Relaxed surfaces of Au2Rb2Pd (Cmce)

Miller indices refer to the conventional cell with roughly a = 5.6 Å, b = 11.7 Å, c = 8.8 Å. A slab's termination, or an adsorbate's site, needn't be the most stable one. Unless it was free, the lattice is the bulk crystal's, which may come from another functional.

A (010) slab (12 Au, 6 Pd and 12 Rb atoms), relaxed in r2SCAN+rVV10:
30
Lattice="5.4891 0 0 0 8.7113 0 0 0 31.2306" pbc="T T F"
Rb 2.745 4.942 7.919
Rb 0 8.125 7.919
Au 1.372 2.178 9.115
Au 4.117 2.178 9.115
Pd 2.745 0.007 9.918
Pd 0 4.349 9.918
Au 1.372 6.533 10.646
Au 4.117 6.533 10.646
Rb 0 0.784 11.826
Rb 2.745 3.572 11.826
Rb 0 5.161 13.676
Rb 2.745 7.906 13.676
Au 1.372 2.178 14.796
Au 4.117 2.178 14.796
Pd 0 0 15.615
Pd 2.745 4.356 15.615
Au 1.372 6.533 16.434
Au 4.117 6.533 16.434
Rb 2.745 0.805 17.555
Rb 0 3.55 17.555
Rb 2.745 5.139 19.404
Rb 0 7.928 19.404
Au 1.372 2.178 20.584
Au 4.117 2.178 20.584
Pd 0 4.363 21.313
Pd 2.745 8.704 21.313
Au 1.372 6.533 22.115
Au 4.117 6.533 22.115
Rb 0 0.586 23.311
Rb 2.745 3.77 23.311

A (041) slab (16 Au, 8 Pd and 16 Rb atoms), relaxed in r2SCAN+rVV10 with the first 20 atoms held:
40
Lattice="5.4891 0 0 2.7445 18.3464 0 0 0 29.0939" pbc="T T F"
Rb 5.489 15.843 12.098
Rb 2.745 2.233 12.551
Au 1.372 5.406 12.634
Au 4.117 5.406 12.634
Pd 2.745 7.739 12.753
Au 4.117 10.071 12.872
Au 6.861 10.071 12.872
Rb 2.745 13.244 12.955
Rb 2.745 17.98 13.409
Pd 5.489 3.602 14.118
Rb 5.489 7.571 14.827
Rb 5.489 12.307 15.281
Au 4.117 15.48 15.364
Au 6.861 15.48 15.364
Pd 5.489 17.812 15.483
Au 1.372 1.799 15.602
Au 4.117 1.799 15.602
Rb 2.745 4.971 15.685
Rb 2.745 9.708 16.138
Pd 2.745 13.676 16.848
Rb 5.489 16.114 8.006
Rb 2.745 10.684 9.773
Au 4.127 13.686 9.939
Au 6.851 13.686 9.939
Pd 2.745 15.97 10.074
Au 4.133 18.281 10.223
Au 6.845 18.281 10.223
Rb 5.489 7.712 10.73
Pd 5.489 11.863 11.4
Rb 2.745 17.754 17.507
Rb 5.489 3.775 18.093
Pd 5.489 9.529 18.143
Au 1.363 7.213 18.155
Au 4.126 7.213 18.155
Au 4.115 11.848 18.291
Au 6.863 11.848 18.291
Rb 5.489 14.859 18.49
Pd 2.745 5.314 19.411
Rb 2.745 9.53 20.267
Rb 5.489 6.121 21.13
